Relaxed surfaces of ZrTi5N4 (C2/m)

Miller indices refer to the conventional cell with roughly a = 13.1 Å, b = 3.1 Å, c = 6.2 Å, beta = 105.3°. A slab's termination, or an adsorbate's site, needn't be the most stable one. Unless it was free, the lattice is the bulk crystal's, which may come from another functional.

A (100) slab (8 N, 10 Ti and 2 Zr atoms), relaxed in r2SCAN with the first 10 atoms held:
20
Lattice="3.0618 0 0 0 6.1784 0 0 0 25.5863" pbc="T T F"
N 0 2.819 6.296
Zr 1.531 4.459 6.367
N 0 6.086 6.4
Ti 1.531 1.374 6.653
Ti 0 3.009 8.441
N 1.531 4.446 8.484
Ti 0 5.863 8.561
Ti 1.531 1.38 10.432
N 0 2.808 10.435
Ti 1.531 4.26 10.544
N 1.531 1.144 12.573
Zr 0 2.784 12.628
Ti 0 5.879 12.568
N 1.531 4.434 12.681
Ti 1.531 1.303 14.729
N 0 2.78 14.803
Ti 1.531 4.233 14.78
Ti 0 5.988 16.591
Ti 0 2.567 16.765
N 1.531 1.186 16.909

A (100) slab with H added as an adsorbate (1 H, 16 N, 20 Ti and 4 Zr atoms), relaxed in r2SCAN with the first 20 atoms held:
41
Lattice="6.1236 0 0 0 6.1784 0 0 0 25.5863" pbc="T T F"
N 0 2.819 6.296
N 3.062 2.819 6.296
Zr 1.531 4.459 6.367
Zr 4.593 4.459 6.367
N 0 6.086 6.4
N 3.062 6.086 6.4
Ti 1.531 1.374 6.653
Ti 4.593 1.374 6.653
Ti 0 3.009 8.441
Ti 3.062 3.009 8.441
N 1.531 4.446 8.484
N 4.593 4.446 8.484
Ti 0 5.863 8.561
Ti 3.062 5.863 8.561
Ti 1.531 1.38 10.432
Ti 4.593 1.38 10.432
N 0 2.808 10.435
N 3.062 2.808 10.435
Ti 1.531 4.26 10.544
Ti 4.593 4.26 10.544
N 1.531 1.144 12.567
N 4.593 1.144 12.567
Zr 3.063 2.782 12.627
Zr 6.122 2.782 12.627
Ti 3.063 5.877 12.579
Ti 6.123 5.877 12.579
N 1.531 4.429 12.678
N 4.593 4.43 12.673
Ti 1.531 1.295 14.725
Ti 4.593 1.292 14.72
N 3.062 2.776 14.8
N 6.123 2.776 14.8
Ti 1.531 4.23 14.768
Ti 4.593 4.241 14.778
Ti 0.008 5.996 16.595
Ti 3.054 5.996 16.595
Ti 0.003 2.56 16.757
Ti 3.059 2.56 16.757
H 4.593 4.218 16.786
N 1.531 1.184 16.908
N 4.593 1.179 16.918

A (100) slab with H added as an adsorbate (1 H, 16 N, 20 Ti and 4 Zr atoms), relaxed in r2SCAN with the first 20 atoms held:
41
Lattice="6.1236 0 0 0 6.1784 0 0 0 25.5863" pbc="T T F"
N 0 2.819 6.296
N 3.062 2.819 6.296
Zr 1.531 4.459 6.367
Zr 4.593 4.459 6.367
N 0 6.086 6.4
N 3.062 6.086 6.4
Ti 1.531 1.374 6.653
Ti 4.593 1.374 6.653
Ti 0 3.009 8.441
Ti 3.062 3.009 8.441
N 1.531 4.446 8.484
N 4.593 4.446 8.484
Ti 0 5.863 8.561
Ti 3.062 5.863 8.561
Ti 1.531 1.38 10.432
Ti 4.593 1.38 10.432
N 0 2.808 10.435
N 3.062 2.808 10.435
Ti 1.531 4.26 10.544
Ti 4.593 4.26 10.544
N 1.531 1.146 12.578
N 4.593 1.146 12.578
Zr 0 2.784 12.63
Zr 3.062 2.777 12.621
Ti 0 5.883 12.567
Ti 3.062 5.879 12.569
N 1.531 4.434 12.674
N 4.593 4.434 12.674
Ti 1.536 1.313 14.737
Ti 4.588 1.313 14.737
N 0 2.768 14.822
N 3.062 2.781 14.795
Ti 1.532 4.231 14.758
Ti 4.592 4.231 14.758
Ti 3.062 5.994 16.579
Ti 0 5.904 16.698
Ti 3.062 2.558 16.761
Ti 0 2.651 16.823
N 1.52 1.197 16.901
N 4.604 1.197 16.901
H 0 4.305 17.798

A (100) slab with S added as an adsorbate (16 N, 1 S, 20 Ti and 4 Zr atoms), relaxed in r2SCAN with the first 20 atoms held:
41
Lattice="6.1236 0 0 0 6.1784 0 0 0 25.5863" pbc="T T F"
N 0 2.819 6.296
N 3.062 2.819 6.296
Zr 1.531 4.459 6.367
Zr 4.593 4.459 6.367
N 0 6.086 6.4
N 3.062 6.086 6.4
Ti 1.531 1.374 6.653
Ti 4.593 1.374 6.653
Ti 0 3.009 8.441
Ti 3.062 3.009 8.441
N 1.531 4.446 8.484
N 4.593 4.446 8.484
Ti 0 5.863 8.561
Ti 3.062 5.863 8.561
Ti 1.531 1.38 10.432
Ti 4.593 1.38 10.432
N 0 2.808 10.435
N 3.062 2.808 10.435
Ti 1.531 4.26 10.544
Ti 4.593 4.26 10.544
N 1.531 1.137 12.553
N 4.593 1.141 12.558
Zr 0.001 2.778 12.622
Zr 3.061 2.778 12.622
Ti 0.001 5.874 12.591
Ti 3.06 5.874 12.589
N 1.531 4.428 12.678
N 4.593 4.425 12.673
Ti 1.531 1.291 14.69
Ti 4.593 1.294 14.709
N 0.001 2.755 14.809
N 3.062 2.755 14.809
Ti 1.531 4.212 14.772
Ti 4.593 4.22 14.753
Ti 3.069 5.955 16.581
Ti 6.118 5.955 16.581
N 1.532 1.155 16.808
Ti 0.004 2.501 16.773
Ti 3.059 2.502 16.773
N 4.593 1.143 16.904
S 1.531 4.268 17.461

A (11-2) slab (16 N, 20 Ti and 4 Zr atoms), relaxed in r2SCAN:
40
Lattice="6.6952 0 0 2.97 8.1762 0 0 0 21.6815" pbc="T T F"
N 4.613 0.755 7.499
N 7.392 2.178 7.461
N 2.232 6.034 7.497
N 5.035 7.449 7.466
Zr 9.644 8.151 7.592
Ti 2.658 1.243 7.726
Ti 5.391 2.655 7.709
Ti 8.182 4.133 7.746
Ti 4.253 5.577 7.679
Ti 6.984 6.914 7.679
Ti 4.703 0.705 9.687
N 5.338 2.756 9.737
N 8.096 4.171 9.687
Ti 4.997 7.499 9.676
N 2.759 1.308 9.779
Zr 7.392 2.019 9.777
Ti 3.397 3.337 9.843
Ti 6.007 4.757 9.815
Ti 2.231 6.138 9.771
N 2.961 8.09 9.792
Ti 5.398 2.779 11.838
Ti 2.788 1.359 11.866
N 3.458 3.361 11.945
Zr 8.099 4.097 11.904
N 6.037 4.809 11.903
N 8.805 6.203 11.889
Ti 9.535 8.155 11.91
N 7.394 1.945 11.994
Ti 4.092 5.412 11.995
Ti 6.769 6.794 12.006
Ti 7.309 1.984 13.935
Ti 4.542 0.539 14.003
Ti 3.405 3.461 13.972
Ti 6.137 4.873 13.955
Ti 4.782 7.378 14.002
Zr 8.816 6.142 14.09
N 6.563 0.083 14.185
N 8.098 3.938 14.221
N 4.182 5.361 14.183
N 6.73 6.844 14.215

A (11-2) slab with H added as an adsorbate (1 H, 16 N, 20 Ti and 4 Zr atoms), relaxed in r2SCAN with the first 20 atoms held:
41
Lattice="6.6952 0 0 2.97 8.1762 0 0 0 21.6815" pbc="T T F"
N 4.613 0.755 6.249
N 7.392 2.178 6.211
N 2.232 6.034 6.247
N 5.035 7.449 6.216
Zr 9.644 8.151 6.342
Ti 4.253 5.577 6.429
Ti 6.984 6.914 6.429
Ti 2.658 1.243 6.476
Ti 5.391 2.655 6.459
Ti 8.182 4.133 6.496
Ti 4.703 0.705 8.437
N 8.096 4.171 8.437
Ti 4.997 7.499 8.426
N 2.759 1.308 8.529
Zr 7.392 2.019 8.527
N 5.338 2.756 8.487
Ti 2.231 6.138 8.521
N 2.961 8.09 8.542
Ti 3.397 3.337 8.593
Ti 6.007 4.757 8.565
Ti 2.799 1.347 10.622
Ti 5.393 2.786 10.586
N 7.389 1.941 10.739
N 3.454 3.356 10.715
Zr 8.099 4.095 10.653
N 6.033 4.8 10.652
Ti 4.088 5.414 10.744
N 8.797 6.206 10.653
Ti 6.754 6.787 10.737
Ti 9.527 8.157 10.656
Ti 7.307 1.981 12.661
Ti 6.135 4.884 12.688
Ti 4.762 7.369 12.727
Ti 4.502 0.579 12.839
Ti 3.433 3.395 12.759
Zr 8.809 6.136 12.841
N 6.541 0.086 12.929
N 4.177 5.342 12.921
N 6.721 6.853 12.95
N 8.095 3.921 12.962
H 4.068 2.071 13.931

A (11-2) slab with H added as an adsorbate (1 H, 16 N, 20 Ti and 4 Zr atoms), relaxed in r2SCAN with the first 20 atoms held:
41
Lattice="6.6952 0 0 2.97 8.1762 0 0 0 21.6815" pbc="T T F"
N 4.613 0.755 6.249
N 7.392 2.178 6.211
N 2.232 6.034 6.247
N 5.035 7.449 6.216
Zr 9.644 8.151 6.342
Ti 4.253 5.577 6.429
Ti 6.984 6.914 6.429
Ti 2.658 1.243 6.476
Ti 5.391 2.655 6.459
Ti 8.182 4.133 6.496
Ti 4.703 0.705 8.437
N 8.096 4.171 8.437
Ti 4.997 7.499 8.426
N 2.759 1.308 8.529
Zr 7.392 2.019 8.527
N 5.338 2.756 8.487
Ti 2.231 6.138 8.521
N 2.961 8.09 8.542
Ti 3.397 3.337 8.593
Ti 6.007 4.757 8.565
Ti 2.769 1.356 10.622
Ti 5.398 2.774 10.589
N 8.806 6.2 10.643
N 7.386 1.946 10.737
N 3.455 3.36 10.693
Zr 8.096 4.095 10.653
N 6.034 4.805 10.654
Ti 4.09 5.409 10.747
Ti 9.552 8.149 10.658
Ti 6.772 6.793 10.751
Ti 4.555 0.533 12.748
H 2.611 1.371 12.705
Ti 7.293 1.986 12.687
Ti 3.408 3.45 12.716
Ti 6.139 4.864 12.704
Zr 8.813 6.132 12.845
Ti 4.772 7.358 12.758
N 6.562 0.066 12.939
N 4.182 5.349 12.938
N 8.091 3.931 12.977
N 6.728 6.836 12.967

A (11-2) slab with H added as an adsorbate (1 H, 16 N, 20 Ti and 4 Zr atoms), relaxed in r2SCAN with the first 20 atoms held:
41
Lattice="6.6952 0 0 2.97 8.1762 0 0 0 21.6815" pbc="T T F"
N 4.613 0.755 6.249
N 7.392 2.178 6.211
N 2.232 6.034 6.247
N 5.035 7.449 6.216
Zr 9.644 8.151 6.342
Ti 4.253 5.577 6.429
Ti 6.984 6.914 6.429
Ti 2.658 1.243 6.476
Ti 5.391 2.655 6.459
Ti 8.182 4.133 6.496
Ti 4.703 0.705 8.437
N 8.096 4.171 8.437
Ti 4.997 7.499 8.426
N 2.759 1.308 8.529
Zr 7.392 2.019 8.527
N 5.338 2.756 8.487
Ti 2.231 6.138 8.521
N 2.961 8.09 8.542
Ti 3.397 3.337 8.593
Ti 6.007 4.757 8.565
Ti 2.788 1.356 10.614
Ti 5.399 2.77 10.586
N 8.804 6.201 10.644
N 0.704 1.939 10.739
N 3.458 3.361 10.694
Zr 8.099 4.093 10.654
N 6.036 4.805 10.655
Ti 4.09 5.415 10.742
Ti 9.545 8.152 10.659
Ti 6.77 6.796 10.751
Ti 7.323 1.979 12.684
H 5.412 2.784 12.704
Ti 3.394 3.453 12.719
Ti 6.134 4.872 12.7
Ti 4.54 0.525 12.758
Zr 8.812 6.133 12.845
Ti 4.775 7.37 12.762
N 6.559 0.069 12.939
N 4.177 5.359 12.935
N 8.094 3.931 12.979
N 6.726 6.839 12.968

A (11-2) slab with S added as an adsorbate (16 N, 1 S, 20 Ti and 4 Zr atoms), relaxed in r2SCAN with the first 20 atoms held:
41
Lattice="6.6952 0 0 2.97 8.1762 0 0 0 21.6815" pbc="T T F"
N 4.613 0.755 6.249
N 7.392 2.178 6.211
N 2.232 6.034 6.247
N 5.035 7.449 6.216
Zr 9.644 8.151 6.342
Ti 4.253 5.577 6.429
Ti 6.984 6.914 6.429
Ti 2.658 1.243 6.476
Ti 5.391 2.655 6.459
Ti 8.182 4.133 6.496
Ti 4.703 0.705 8.437
N 8.096 4.171 8.437
Ti 4.997 7.499 8.426
N 2.759 1.308 8.529
Zr 7.392 2.019 8.527
N 5.338 2.756 8.487
Ti 2.231 6.138 8.521
N 2.961 8.09 8.542
Ti 3.397 3.337 8.593
Ti 6.007 4.757 8.565
Ti 2.754 1.371 10.59
Ti 5.392 2.764 10.594
Zr 8.098 4.1 10.644
N 8.811 6.209 10.648
N 3.451 3.353 10.714
N 6.033 4.797 10.658
Ti 6.75 6.808 10.726
Ti 9.642 8.116 10.664
N 7.382 1.95 10.755
Ti 4.095 5.383 10.758
Ti 7.393 1.956 12.736
Ti 6.148 4.876 12.685
Ti 4.548 0.521 12.797
Ti 3.372 3.414 12.769
Zr 8.852 6.132 12.825
N 6.545 0.068 12.905
N 8.062 3.999 12.924
N 6.767 6.795 12.877
Ti 4.817 7.415 12.869
N 4.194 5.332 12.95
S 2.688 1.372 14.107

A (100) slab with N2TiZr beyond the crystal's formula (10 N, 11 Ti and 3 Zr atoms), relaxed in r2SCAN:
24
Lattice="3.0618 0 0 0 6.1784 0 0 0 27.7458" pbc="T T F"
N 0 2.817 7.554
Zr 1.531 4.456 7.619
N 0 6.082 7.65
Ti 1.531 1.369 7.911
Ti 0 3.007 9.697
N 1.531 4.443 9.733
Ti 0 5.863 9.811
Ti 1.531 1.38 11.662
N 0 2.802 11.698
Ti 1.531 4.267 11.794
N 1.531 1.132 13.795
Zr 0 2.776 13.873
Ti 0 5.866 13.873
N 1.531 4.421 13.951
Ti 1.531 1.286 15.952
N 0 2.751 16.048
Ti 1.531 4.173 16.084
Ti 0 5.868 17.935
N 1.531 1.11 18.012
Ti 0 2.546 18.048
Ti 1.531 4.184 19.835
Zr 1.531 1.097 20.127
N 0 5.649 20.096
N 0 2.736 20.192

A (100) slab with N2Ti2Zr2 beyond the crystal's formula (18 N, 22 Ti and 6 Zr atoms), relaxed in r2SCAN:
46
Lattice="6.1236 0 0 3.0618 6.1784 0 0 0 27.7458" pbc="T T F"
N 3.062 3.366 7.509
N 6.124 0.089 7.637
Zr 1.57 1.682 7.606
Zr 4.553 1.682 7.606
N 3.062 0.035 7.653
Ti 4.506 4.87 7.891
Ti 7.742 4.87 7.891
N 1.538 1.739 9.747
N 4.586 1.739 9.747
Ti 3.062 3.186 9.687
Ti 6.124 3.169 9.708
Ti 3.062 0.324 9.817
Ti 6.124 0.314 9.818
N 3.062 3.38 11.696
N 6.124 3.37 11.693
Ti 4.588 4.808 11.674
Ti 7.66 4.808 11.674
Ti 1.538 1.915 11.794
Ti 4.585 1.915 11.794
N 4.593 5.046 13.799
N 7.655 5.046 13.799
Ti 3.062 0.312 13.869
Ti 6.124 0.314 13.877
N 1.531 1.758 13.947
N 4.593 1.758 13.947
Zr 3.062 3.402 13.873
Zr 6.124 3.402 13.873
Ti 4.585 4.889 15.952
Ti 7.662 4.889 15.952
Ti 1.536 1.996 16.072
Ti 4.588 1.996 16.072
N 3.062 3.424 16.05
N 6.124 3.434 16.053
Ti 3.062 0.312 17.928
Ti 6.124 0.301 17.929
Ti 6.124 3.635 18.038
N 4.586 5.065 17.999
N 7.661 5.065 17.999
Ti 3.062 3.618 18.059
Ti 1.618 1.934 19.855
Ti 4.506 1.934 19.855
N 3.062 0.537 20.109
N 6.124 0.591 20.093
Zr 4.553 5.122 20.14
Zr 7.694 5.122 20.14
N 3.062 3.438 20.237

A (100) slab with Ti2Zr2 beyond the crystal's formula (16 N, 22 Ti and 6 Zr atoms), relaxed in r2SCAN:
44
Lattice="3.0618 0 0 0 12.3569 0 0 0 27.7458" pbc="T T F"
N 0 2.789 7.513
Zr 1.531 4.459 7.625
Zr 1.531 10.705 7.586
N 0 6.138 7.689
Ti 1.531 1.484 7.827
Ti 1.531 7.41 8.015
Ti 0 2.955 9.683
Ti 0 9.248 9.663
Ti 0 12.077 9.713
N 1.531 4.4 9.751
N 1.531 10.666 9.759
Ti 0 5.846 9.882
Ti 1.531 7.596 11.644
Ti 1.531 1.332 11.739
N 0 2.734 11.689
N 0 9.038 11.68
Ti 1.531 4.212 11.779
Ti 1.531 10.491 11.784
Ti 0 5.875 13.745
N 1.531 1.123 13.832
N 1.531 7.319 13.771
Zr 0 2.776 13.873
N 1.531 4.43 13.914
Zr 0 8.955 13.873
N 1.531 10.59 13.975
Ti 0 12.035 14
Ti 1.531 1.341 15.967
Ti 1.531 4.221 16.007
Ti 1.531 7.419 15.962
N 0 2.819 16.057
N 0 8.872 16.066
Ti 1.531 10.313 16.102
Ti 0 12.064 17.864
N 1.531 1.153 17.995
Ti 0 5.833 18.033
N 1.531 7.243 17.986
Ti 0 2.598 18.063
Ti 0 8.661 18.082
Ti 1.531 10.499 19.731
Ti 1.531 4.069 19.919
Zr 1.531 1.094 20.121
N 0 11.772 20.056
N 0 2.763 20.233
Zr 1.531 7.205 20.16

A (100) slab (8 N, 10 Ti and 2 Zr atoms), relaxed in RPBE with the first 7 atoms held:
20
Lattice="3.0932 0 0 0 6.2311 0 0 0 25.6956" pbc="T T F"
Ti 1.547 1.394 11.736
N 0 2.826 11.726
Ti 1.547 4.289 11.836
N 1.547 1.14 13.86
Zr 0 2.799 13.937
Ti 0 5.914 13.937
N 1.547 4.458 14.015
N 0 2.846 7.532
Zr 1.547 4.496 7.621
N 0 6.134 7.629
Ti 1.547 1.386 7.883
Ti 0 3.038 9.708
N 1.547 4.487 9.757
Ti 0 5.911 9.815
Ti 1.547 1.306 16.063
N 0 2.787 16.14
Ti 1.547 4.242 16.112
Ti 0 6.01 17.946
Ti 0 2.547 18.123
N 1.547 1.156 18.268

A (100) slab with CO added as an adsorbate (1 C, 16 N, 1 O, 20 Ti and 4 Zr atoms), relaxed in RPBE with the first 28 atoms held:
42
Lattice="6.1864 0 0 0 6.2311 0 0 0 25.6956" pbc="T T F"
N 0 2.846 6.282
N 3.093 2.846 6.282
Zr 1.547 4.496 6.371
Zr 4.64 4.496 6.371
N 0 6.134 6.379
N 3.093 6.134 6.379
Ti 1.547 1.386 6.633
Ti 4.64 1.386 6.633
Ti 0 3.038 8.458
Ti 3.093 3.038 8.458
N 1.547 4.487 8.507
N 4.64 4.487 8.507
Ti 0 5.911 8.565
Ti 3.093 5.911 8.565
Ti 1.547 1.394 10.486
Ti 4.64 1.394 10.486
N 0 2.826 10.476
N 3.093 2.826 10.476
Ti 1.547 4.289 10.586
Ti 4.64 4.289 10.586
N 1.547 1.14 12.61
N 4.64 1.14 12.61
Zr 0 2.799 12.687
Zr 3.093 2.799 12.687
Ti 0 5.914 12.687
Ti 3.093 5.914 12.687
N 1.547 4.458 12.765
N 4.64 4.458 12.765
Ti 1.552 1.316 14.836
Ti 4.642 1.319 14.791
Ti 1.543 4.227 14.841
N 0.003 2.764 14.912
N 3.094 2.768 14.882
Ti 4.637 4.228 14.89
Ti 3.138 5.957 16.684
Ti 3.132 2.614 16.873
Ti 6.111 2.674 16.941
Ti 6.129 5.933 16.866
N 1.507 1.163 17.004
N 4.643 1.181 16.957
C 4.529 4.308 17.169
O 5.687 4.357 18.065

A (100) slab with O added as an adsorbate (16 N, 1 O, 20 Ti and 4 Zr atoms), relaxed in r2SCAN with the first 20 atoms held:
41
Lattice="6.1236 0 0 0 6.1784 0 0 0 25.5863" pbc="T T F"
N 0 2.819 6.296
N 3.062 2.819 6.296
Zr 1.531 4.459 6.367
Zr 4.593 4.459 6.367
N 0 6.086 6.4
N 3.062 6.086 6.4
Ti 1.531 1.374 6.653
Ti 4.593 1.374 6.653
Ti 0 3.009 8.441
Ti 3.062 3.009 8.441
N 1.531 4.446 8.484
N 4.593 4.446 8.484
Ti 0 5.863 8.561
Ti 3.062 5.863 8.561
Ti 1.531 1.38 10.432
Ti 4.593 1.38 10.432
N 0 2.808 10.435
N 3.062 2.808 10.435
Ti 1.531 4.26 10.544
Ti 4.593 4.26 10.544
N 1.531 1.136 12.557
N 4.593 1.138 12.559
Zr 3.062 2.773 12.624
Zr 6.123 2.773 12.624
Ti 0.001 5.88 12.609
Ti 3.061 5.88 12.609
N 1.531 4.429 12.662
N 4.593 4.426 12.659
Ti 1.531 1.289 14.718
Ti 4.593 1.309 14.732
Ti 4.593 4.245 14.735
N 0.002 2.772 14.813
N 3.059 2.772 14.813
Ti 1.531 4.224 14.752
Ti 0.046 5.928 16.592
Ti 3.015 5.928 16.592
Ti 0.026 2.575 16.765
Ti 3.035 2.575 16.765
N 1.531 1.19 16.881
N 4.593 1.175 16.891
O 1.531 4.317 16.872

A (11-2) slab with O added as an adsorbate (16 N, 1 O, 20 Ti and 4 Zr atoms), relaxed in r2SCAN with the first 20 atoms held:
41
Lattice="6.6952 0 0 2.97 8.1762 0 0 0 21.6815" pbc="T T F"
N 4.613 0.755 6.249
N 7.392 2.178 6.211
N 2.232 6.034 6.247
N 5.035 7.449 6.216
Zr 9.644 8.151 6.342
Ti 4.253 5.577 6.429
Ti 6.984 6.914 6.429
Ti 2.658 1.243 6.476
Ti 5.391 2.655 6.459
Ti 8.182 4.133 6.496
Ti 4.703 0.705 8.437
N 8.096 4.171 8.437
Ti 4.997 7.499 8.426
N 2.759 1.308 8.529
Zr 7.392 2.019 8.527
N 5.338 2.756 8.487
Ti 2.231 6.138 8.521
N 2.961 8.09 8.542
Ti 3.397 3.337 8.593
Ti 6.007 4.757 8.565
Ti 2.725 1.352 10.641
Ti 5.394 2.782 10.577
Zr 8.099 4.12 10.638
N 8.832 6.199 10.641
Ti 9.594 8.121 10.638
N 7.37 1.97 10.738
N 3.45 3.354 10.705
N 6.045 4.802 10.66
Ti 4.111 5.404 10.748
Ti 6.787 6.803 10.725
Ti 4.532 0.538 12.7
Ti 0.722 1.932 12.676
Ti 3.35 3.415 12.707
Ti 6.143 4.887 12.695
Ti 4.85 7.464 12.715
Zr 8.867 6.156 12.825
N 6.573 0.091 12.913
O 2.668 1.369 12.896
N 8.071 3.978 12.95
N 4.194 5.333 12.937
N 6.775 6.82 12.926

A (100) slab with CO added as an adsorbate (1 C, 16 N, 1 O, 20 Ti and 4 Zr atoms), relaxed in r2SCAN with the first 20 atoms held:
42
Lattice="6.1236 0 0 0 6.1784 0 0 0 25.5863" pbc="T T F"
N 0 2.819 6.296
N 3.062 2.819 6.296
Zr 1.531 4.459 6.367
Zr 4.593 4.459 6.367
N 0 6.086 6.4
N 3.062 6.086 6.4
Ti 1.531 1.374 6.653
Ti 4.593 1.374 6.653
Ti 0 3.009 8.441
Ti 3.062 3.009 8.441
N 1.531 4.446 8.484
N 4.593 4.446 8.484
Ti 0 5.863 8.561
Ti 3.062 5.863 8.561
Ti 1.531 1.38 10.432
Ti 4.593 1.38 10.432
N 0 2.808 10.435
N 3.062 2.808 10.435
Ti 1.531 4.26 10.544
Ti 4.593 4.26 10.544
N 1.529 1.141 12.566
N 4.593 1.143 12.578
Zr 0 2.78 12.621
Zr 3.062 2.78 12.623
Ti 0 5.876 12.614
Ti 3.062 5.879 12.584
N 1.534 4.432 12.672
N 4.592 4.43 12.673
Ti 1.536 1.316 14.707
Ti 4.599 1.312 14.752
N 0.004 2.756 14.796
N 3.066 2.755 14.826
Ti 1.53 4.215 14.791
Ti 4.59 4.214 14.751
Ti 0.046 5.92 16.563
N 1.537 1.194 16.842
Ti 0.037 2.618 16.766
Ti 2.997 2.682 16.835
Ti 3.012 5.897 16.754
N 4.552 1.18 16.89
C 1.421 4.292 17.049
O 2.583 4.342 17.927

A (11-2) slab with CO added as an adsorbate (1 C, 16 N, 1 O, 20 Ti and 4 Zr atoms), relaxed in r2SCAN with the first 20 atoms held:
42
Lattice="6.6952 0 0 2.97 8.1762 0 0 0 21.6815" pbc="T T F"
N 4.613 0.755 6.249
N 7.392 2.178 6.211
N 2.232 6.034 6.247
N 5.035 7.449 6.216
Zr 9.644 8.151 6.342
Ti 4.253 5.577 6.429
Ti 6.984 6.914 6.429
Ti 2.658 1.243 6.476
Ti 5.391 2.655 6.459
Ti 8.182 4.133 6.496
Ti 4.703 0.705 8.437
N 8.096 4.171 8.437
Ti 4.997 7.499 8.426
N 2.759 1.308 8.529
Zr 7.392 2.019 8.527
N 5.338 2.756 8.487
Ti 2.231 6.138 8.521
N 2.961 8.09 8.542
Ti 3.397 3.337 8.593
Ti 6.007 4.757 8.565
Ti 5.383 2.798 10.581
Zr 8.091 4.118 10.636
Ti 9.607 8.13 10.64
Ti 2.735 1.369 10.705
N 7.361 1.974 10.735
N 3.442 3.37 10.717
N 6.027 4.793 10.664
Ti 4.091 5.401 10.74
N 8.81 6.213 10.664
Ti 6.762 6.778 10.698
Ti 7.356 1.957 12.689
Ti 6.122 4.907 12.686
Ti 4.82 7.488 12.729
Ti 4.526 0.54 12.836
Ti 3.344 3.357 12.769
Zr 8.858 6.132 12.836
N 6.532 0.078 12.877
N 8.058 4.008 12.931
N 4.188 5.332 12.932
N 6.774 6.817 12.898
C 2.567 1.317 13.031
O 3.552 1.799 14.004

A (100) slab with N added as an adsorbate (17 N, 20 Ti and 4 Zr atoms), relaxed in RPBE with the first 28 atoms held:
41
Lattice="6.1864 0 0 0 6.2311 0 0 0 25.6956" pbc="T T F"
N 0 2.846 6.282
N 3.093 2.846 6.282
Zr 1.547 4.496 6.371
Zr 4.64 4.496 6.371
N 0 6.134 6.379
N 3.093 6.134 6.379
Ti 1.547 1.386 6.633
Ti 4.64 1.386 6.633
Ti 0 3.038 8.458
Ti 3.093 3.038 8.458
N 1.547 4.487 8.507
N 4.64 4.487 8.507
Ti 0 5.911 8.565
Ti 3.093 5.911 8.565
Ti 1.547 1.394 10.486
Ti 4.64 1.394 10.486
N 0 2.826 10.476
N 3.093 2.826 10.476
Ti 1.547 4.289 10.586
Ti 4.64 4.289 10.586
N 1.547 1.14 12.61
N 4.64 1.14 12.61
Zr 0 2.799 12.687
Zr 3.093 2.799 12.687
Ti 0 5.914 12.687
Ti 3.093 5.914 12.687
N 1.547 4.458 12.765
N 4.64 4.458 12.765
Ti 1.547 1.305 14.802
Ti 4.64 1.316 14.838
Ti 4.64 4.256 14.835
N 3.095 2.777 14.898
N 6.185 2.777 14.898
Ti 1.546 4.23 14.873
Ti 0.085 5.951 16.745
Ti 3.011 5.953 16.745
Ti 0.074 2.641 16.881
Ti 3.017 2.644 16.881
N 1.547 1.194 16.989
N 4.64 1.185 17.01
N 1.547 4.335 17.016

A (11-2) slab (16 N, 20 Ti and 4 Zr atoms), relaxed in RPBE:
40
Lattice="6.7665 0 0 2.9943 8.2542 0 0 0 21.7532" pbc="T T F"
N 4.663 0.756 7.49
N 7.475 2.193 7.455
N 2.247 6.093 7.49
N 5.076 7.514 7.468
Zr 9.737 8.225 7.604
Ti 2.685 1.247 7.737
Ti 5.459 2.665 7.718
Ti 4.283 5.635 7.696
Ti 7.051 6.98 7.684
Ti 8.265 4.173 7.76
Ti 4.754 0.724 9.705
N 8.186 4.21 9.717
Ti 5.034 7.577 9.698
N 2.786 1.317 9.812
Zr 7.47 2.04 9.802
N 5.396 2.786 9.763
Ti 6.089 4.795 9.839
Ti 9.005 6.205 9.801
N 2.982 8.172 9.818
Ti 3.431 3.362 9.87
Ti 2.799 1.391 11.914
Ti 5.457 2.823 11.883
N 6.102 4.869 11.941
N 8.9 6.268 11.935
N 7.468 1.975 12.036
N 3.492 3.4 11.99
Zr 8.184 4.145 11.951
Ti 4.133 5.462 12.048
Ti 9.643 8.234 11.952
Ti 6.848 6.862 12.055
Ti 7.389 2.012 13.994
Ti 3.429 3.52 14.035
Ti 6.202 4.939 14.016
Ti 4.605 0.55 14.058
Zr 8.911 6.215 14.149
Ti 4.831 7.459 14.069
N 6.641 0.092 14.263
N 8.179 3.992 14.299
N 4.224 5.429 14.264
N 6.805 6.925 14.285

A (11-2) slab with N added as an adsorbate (17 N, 20 Ti and 4 Zr atoms), relaxed in RPBE with the first 20 atoms held:
41
Lattice="6.7665 0 0 2.9943 8.2542 0 0 0 21.7532" pbc="T T F"
N 4.663 0.756 6.24
N 7.475 2.193 6.205
N 2.247 6.093 6.24
N 5.076 7.514 6.218
Ti 4.283 5.635 6.446
Ti 7.051 6.98 6.434
Zr 9.737 8.225 6.354
Ti 2.685 1.247 6.487
Ti 5.459 2.665 6.468
Ti 8.265 4.173 6.51
Ti 5.034 7.577 8.448
Ti 4.754 0.724 8.455
N 5.396 2.786 8.513
N 8.186 4.21 8.467
N 2.786 1.317 8.562
Zr 7.47 2.04 8.552
Ti 3.431 3.362 8.62
Ti 6.089 4.795 8.589
Ti 9.005 6.205 8.551
N 2.982 8.172 8.568
Ti 5.456 2.826 10.616
Ti 2.732 1.397 10.704
N 3.479 3.401 10.749
Zr 8.176 4.167 10.689
N 6.102 4.863 10.706
N 8.927 6.266 10.701
Ti 9.696 8.208 10.684
N 7.433 2 10.783
Ti 4.147 5.448 10.807
Ti 6.868 6.861 10.769
Ti 4.565 0.553 12.785
Ti 0.767 1.957 12.764
Ti 3.335 3.387 12.779
Ti 6.192 4.97 12.765
Ti 4.927 7.616 12.797
Zr 8.978 6.226 12.889
N 6.654 0.1 12.979
N 2.689 1.374 12.953
N 8.146 4.038 13.014
N 4.239 5.391 13.006
N 6.86 6.898 12.989
